Relaxed crystal structures

SrAgAs (P-6m2), relaxed in r2SCAN:
{"group": "P-6m2", "cell": {"a": 4.491, "c": 4.351}, "sites": [["Sr", "1a", 0, 0, 0], ["Ag", "1f", "2/3", "1/3", 0.5], ["As", "1d", "1/3", "2/3", 0.5]]}

SrCu2As4 (Fddd), relaxed in r2SCAN:
{"group": "Fddd", "origin": 1, "cell": {"a": 5.745, "b": 20.761, "c": 10.116}, "sites": [["Sr", "8a", 0, 0, 0], ["Cu", "16f", 0, 0.63, 0], ["As", "32h", 0.4308, 0.055, 0.1792]]}
